Relaxed structures: I4/mmm Bi2O2Te(101) on Fd-3m Si(111)

2 cells of Bi2O2Te(101) on 4 of Si(111), with [010] along [10-1]; the film is strained by +0.0% and −3.5% in the plane and +2.0% along its normal. The learned potential PET-MAD placed the film on the substrate, for up to three pairs of terminations. DFT then relaxed up to 6 Å on each side of the interface, with the rest of the substrate held and the rest of the film rigid, and the same atoms of each slab alone.

The interface (24 Bi, 4 H, 24 O, 64 Si and 12 Te atoms), relaxed in r2SCAN+rVV10:
128
Lattice="3.8403 0 0 0 13.3032 0 0 0 64" pbc="T T F"
H 0.012 0.006 7.644
H 1.932 3.332 7.644
H 0.012 6.657 7.644
H 1.932 9.983 7.644
Si 0.009 0.004 9.138
Si 1.929 3.33 9.138
Si 0.009 6.655 9.138
Si 1.929 9.981 9.138
Si 1.928 1.111 9.894
Si 0.008 4.437 9.894
Si 1.928 7.763 9.894
Si 0.008 11.088 9.894
Si 1.929 1.112 12.243
Si 0.009 4.438 12.243
Si 1.929 7.764 12.243
Si 0.009 11.09 12.243
Si 0.01 2.22 13.022
Si 1.93 5.546 13.022
Si 0.01 8.872 13.022
Si 1.93 12.198 13.022
Si 0 2.217 15.369
Si 1.92 5.543 15.369
Si 0 8.869 15.369
Si 1.92 12.195 15.369
Si 0 0 16.153
Si 1.92 3.326 16.153
Si 0 6.652 16.153
Si 1.92 9.977 16.153
Si 0 0 18.505
Si 1.92 3.326 18.505
Si 0 6.652 18.505
Si 1.92 9.977 18.505
Si 1.92 1.109 19.289
Si 0 4.434 19.289
Si 1.92 7.76 19.289
Si 0 11.086 19.289
Si 1.92 1.109 21.64
Si 0 4.434 21.64
Si 1.92 7.76 21.64
Si 0 11.086 21.64
Si 0 2.217 22.424
Si 1.92 5.543 22.424
Si 0 8.869 22.424
Si 1.92 12.195 22.424
Si 0 2.217 24.776
Si 1.92 5.543 24.776
Si 0 8.869 24.776
Si 1.92 12.195 24.776
Si 0 0 25.56
Si 1.92 3.326 25.56
Si 0 6.652 25.56
Si 1.92 9.977 25.56
Si 0 0.009 27.91
Si 1.92 3.327 27.889
Si 0 6.693 27.926
Si 1.921 9.957 27.938
Si 3.84 4.46 28.604
Si 1.92 1.12 28.697
Si 0 11.097 28.684
Si 1.92 7.748 28.818
Si 3.839 4.45 30.914
Si 3.839 11.076 31.035
Si 1.918 1.11 31.058
Si 1.92 7.731 31.241
Si 3.838 2.269 31.767
Si 1.919 12.194 31.802
Si 1.919 5.426 31.871
Si 3.84 8.906 31.938
O 3.837 2.577 33.404
Bi 1.917 3.771 34.178
Te 1.915 12.17 34.349
Bi 3.836 9.627 34.61
O 1.915 8.391 35.101
Te 3.836 5.244 36.029
O 1.914 2.191 36.972
Bi 1.914 7.663 37.086
O 3.834 8.819 37.205
Bi 3.834 1.114 37.385
Bi 1.913 3.989 38.454
Bi 3.835 10.496 38.574
O 3.833 2.697 38.865
O 1.915 9.464 38.975
Te 1.913 13.085 39.693
Te 3.832 6.31 39.926
O 1.912 3.358 40.777
O 3.832 10.01 40.777
Bi 3.833 2.16 41.169
Bi 1.913 8.811 41.169
Bi 1.913 5.093 42.349
Bi 3.833 11.745 42.349
O 3.832 3.886 42.74
O 1.912 10.537 42.74
Te 1.911 0.886 43.691
Te 3.831 7.537 43.691
O 1.912 4.548 44.65
O 3.832 11.2 44.65
Bi 3.833 3.35 45.041
Bi 1.913 10.001 45.041
Bi 1.913 6.283 46.221
Bi 3.833 12.935 46.221
O 3.832 5.076 46.613
O 1.912 11.727 46.613
Te 1.911 2.076 47.563
Te 3.831 8.728 47.563
O 1.912 5.738 48.522
O 3.832 12.39 48.522
Bi 3.833 4.54 48.913
Bi 1.913 11.191 48.913
Bi 3.833 0.822 50.093
Bi 1.913 7.473 50.093
O 3.832 6.266 50.485
O 1.912 12.918 50.485
Te 1.911 3.266 51.435
Te 3.831 9.918 51.435
O 3.834 0.258 52.376
O 1.914 6.91 52.376
Bi 3.837 5.652 52.717
Bi 1.916 12.304 52.717
Bi 3.834 1.987 54.03
Bi 1.914 8.639 54.03
O 1.914 0.765 54.293
O 3.834 7.416 54.293
Te 1.918 4.468 55.38
Te 3.838 11.119 55.38
O 3.834 1.261 56.112
O 1.914 7.912 56.112
Bi 1.911 0.056 56.362
Bi 3.832 6.708 56.362

The strained slab of I4/mmm Bi2O2Te(101) alone (24 Bi, 24 O and 12 Te atoms), relaxed in r2SCAN+rVV10:
60
Lattice="3.8403 0 0 0 13.3032 0 0 0 34.56" pbc="T T F"
Bi 1.908 2.904 6.53
Bi 3.827 9.556 6.53
O 3.828 1.703 6.78
O 1.906 8.355 6.78
Te 3.828 5.11 7.542
Te 1.906 11.762 7.542
O 1.907 2.191 8.587
O 3.829 8.843 8.586
Bi 3.827 0.993 8.858
Bi 1.908 7.644 8.858
Bi 1.909 3.973 10.204
Bi 3.829 10.625 10.204
O 3.829 2.703 10.52
O 1.908 9.354 10.52
Te 3.829 6.328 11.496
Te 1.909 12.98 11.496
O 1.908 3.347 12.42
O 3.828 9.998 12.42
Bi 3.83 2.148 12.811
Bi 1.909 8.8 12.811
Bi 1.909 5.082 13.991
Bi 3.83 11.733 13.991
O 3.828 3.874 14.383
O 1.908 10.526 14.383
Te 1.907 0.875 15.333
Te 3.827 7.526 15.333
O 1.908 4.537 16.292
O 3.828 11.188 16.292
Bi 3.83 3.339 16.683
Bi 1.909 9.99 16.683
Bi 1.909 6.272 17.863
Bi 3.83 12.924 17.863
O 3.828 5.064 18.255
O 1.908 11.716 18.255
Te 1.907 2.065 19.206
Te 3.827 8.716 19.206
O 1.908 5.727 20.164
O 3.828 12.379 20.164
Bi 3.83 4.529 20.555
Bi 1.909 11.18 20.555
Bi 3.83 0.81 21.736
Bi 1.909 7.462 21.736
O 3.828 6.255 22.127
O 1.908 12.906 22.127
Te 1.907 3.255 23.078
Te 3.827 9.906 23.078
O 3.831 0.247 24.018
O 1.911 6.898 24.018
Bi 3.833 5.641 24.359
Bi 1.913 12.292 24.359
Bi 3.831 1.976 25.672
Bi 1.91 8.627 25.672
O 1.91 0.753 25.936
O 3.83 7.405 25.936
Te 1.914 4.456 27.022
Te 3.834 11.108 27.022
O 3.83 1.25 27.754
O 1.91 7.901 27.754
Bi 1.908 0.045 28.004
Bi 3.828 6.697 28.004
